Y2Hf2Rh3 (R-3m)

This crystal was modelled from Y2Hf2Ir3 (R-3m; itself a constructed crystal) by replacing Ir by Rh.

The geometry is from r2SCAN (VASP, 450 eV cutoff) under symmetry constraints. Single-point runs followed with the hybrid HSE06 (VASP). Values from PBEsol (VASP) and the machine-learned potential SevenNet-0 follow a separate relaxation.

Computing times, on virtual CPUs of a shared Intel Xeon server
Method | k-points | One run
r2SCAN (VASP) | 10×10×10 | not given
r2SCAN (GPAW) | 10×10×10 | 33 min on 8 CPUs
PBEsol (VASP) | 10×10×10 | not given
TM (VASP) | 10×10×10 | not given
MS2 (VASP) | 10×10×10 | not given
HSE06 (VASP) | 8×8×8 | not given
SevenNet-0 | n/a | under 1 s on 1 CPU
One run is the wall time to compute the 7-atom cell from scratch, at fixed geometry with those k-points, plus any analysis of its bands, orbitals and charges, which differs between methods. HSE06 (VASP) takes its exact exchange from every second k-point along each axis.

HSE06 tends to make a metal's bands too wide and its moments too large, so a GGA is often nearer to measurement. The density of states is a broadened average over interpolated bands, and can be 20% or more from the value at the Fermi level itself.

{"space_group": "R-3m (No. 166, hexagonal axes)", "abc_angstrom": [4.548, 4.548, 24.764], "angles": [90, 90, 120], "sites": [["Y", "6c", 0, 0, 0.1221], ["Hf", "6c", 0, 0, 0.373], ["Rh", "3a", 0, 0, 0], ["Rh", "6c", 0, 0, 0.2624]]}

Property | r2SCAN | HSE06 | PBEsol | SevenNet-0
Formation energy (eV/atom) | −0.850 | n/a | −0.755 | −0.735
Volume per atom (Å³) | 21.12 | n/a | 20.55 | 21.78
Bulk modulus (GPa) | n/a | n/a | n/a | 83
Density of states at E_F (states/eV per atom) | 0.46 | 0.29 | 0.64 | n/a

It has no band gap in r2SCAN. It has none in HSE06 either.

At 0 K, SevenNet-0 finds no imaginary vibration in a supercell of 56 atoms.